Relaxed point defects in HfTi2O6 (P42/mnm)

Each is one defect in a periodic cell, named by the atoms that it adds and removes. Nearby atoms may have rearranged, and its site needn't be the most stable one. Unless it was free, the lattice is the bulk crystal's, which may come from another functional.

One O vacancy (Hf10O59Ti20, net moment 2 μB), relaxed in r2SCAN:
89
Lattice="4.6758 0 9.1343 -9.3516 -4.6758 0 23.3789 0 0" pbc="T T T"
Hf 0.012 -4.665 0.006
Hf 14.078 -4.644 0.032
O 1.458 -3.211 0.005
O 6.166 -3.231 0
O 10.863 -3.213 0.036
O -1.465 -1.458 0.012
O 12.587 -1.465 0.02
Ti 16.537 -2.177 1.313
Ti -2.426 -2.426 1.427
Ti 2.377 -2.399 1.513
Ti 6.98 -2.329 1.516
O -0.963 -3.755 1.592
O 8.426 -3.755 1.586
O -5.719 -3.744 1.587
O 3.763 -3.748 1.578
Ti 11.729 -2.255 1.553
O 14.986 -1.01 1.594
O 5.58 -0.934 1.572
O 10.288 -0.947 1.593
O 19.613 -0.945 1.578
O 13.178 -3.713 1.664
O 0.954 -0.873 1.662
O -3.332 -3.298 2.922
O 1.39 -3.282 2.944
O 17.233 -1.473 2.935
Ti 9.398 -4.627 3.012
O 6.083 -3.282 2.965
O 10.776 -3.288 2.988
O 21.895 -1.457 2.981
O 3.28 -1.444 2.964
O 7.943 -1.414 2.963
O 12.622 -1.372 2.965
Ti 23.169 -0.223 3.043
Ti 4.625 -0.04 3.061
Ti 9.311 -0.012 3.054
Ti 14.086 -0.002 3.074
O -0.904 -3.818 4.55
O 17.761 -3.805 4.535
O 13.231 -3.746 4.502
Hf -2.444 -2.43 4.542
Hf 2.309 -2.38 4.541
O 14.92 -0.936 4.538
O 0.912 -0.842 4.51
O 3.823 -3.816 4.56
O 8.45 -3.83 4.559
Hf 7.02 -2.328 4.568
Hf 11.737 -2.308 4.572
O 5.538 -0.861 4.553
O 10.232 -0.876 4.558
O 19.516 -0.926 4.555
Hf 16.57 -2.149 4.731
Ti 0.028 -4.673 6.09
Ti 4.672 -4.667 6.113
Ti 9.435 -4.58 6.093
Ti 14.069 -4.645 6.067
O 10.783 -3.267 6.128
O 15.49 -3.226 6.117
O 3.267 -1.425 6.127
O 21.96 -1.413 6.081
Ti 4.62 -0.055 6.115
O -3.308 -3.279 6.172
O 1.397 -3.274 6.154
O 6.094 -3.281 6.16
O 7.938 -1.41 6.162
O 12.622 -1.391 6.172
O 17.36 -1.358 6.279
O -0.941 -3.742 7.512
O 3.759 -3.745 7.53
O 8.454 -3.723 7.548
O 13.129 -3.719 7.499
Ti 21.035 -2.347 7.488
O 5.589 -0.937 7.543
O 10.268 -0.94 7.542
O 19.678 -0.901 7.521
O 24.332 -0.892 7.498
O 17.756 -3.764 7.561
Ti 2.368 -2.301 7.594
Ti 7.013 -2.342 7.59
Ti 11.722 -2.298 7.64
O 14.964 -0.952 7.553
Ti 16.343 -2.373 7.671
O 21.988 -1.415 9.036
Hf 14.085 -4.602 9.109
O 1.42 -3.217 9.1
O 20.195 -3.168 9.106
O 7.856 -1.459 9.133
O 12.569 -1.46 9.132
Hf 9.292 -0.019 9.127
Hf 18.731 -0.015 9.126
